Relaxed crystal structures

Ce3InN (Pm-3m), relaxed in PBE:
{"group": "Pm-3m", "cell": {"a": 4.934}, "sites": [["Ce", "3c", 0, 0.5, 0.5], ["In", "1a", 0, 0, 0], ["N", "1b", 0.5, 0.5, 0.5]]}

Ce3PbP (Pm-3m), relaxed in PBE:
{"group": "Pm-3m", "cell": {"a": 5.382}, "sites": [["Ce", "3c", 0, 0.5, 0.5], ["Pb", "1a", 0, 0, 0], ["P", "1b", 0.5, 0.5, 0.5]]}

BaCe3N (Pm-3m), relaxed in PBE:
{"group": "Pm-3m", "cell": {"a": 5.026}, "sites": [["Ce", "3c", 0, 0.5, 0.5], ["Ba", "1a", 0, 0, 0], ["N", "1b", 0.5, 0.5, 0.5]]}

Ce3PbB (Pm-3m), relaxed in PBE:
{"group": "Pm-3m", "cell": {"a": 5.119}, "sites": [["Ce", "3c", 0, 0.5, 0.5], ["Pb", "1a", 0, 0, 0], ["B", "1b", 0.5, 0.5, 0.5]]}
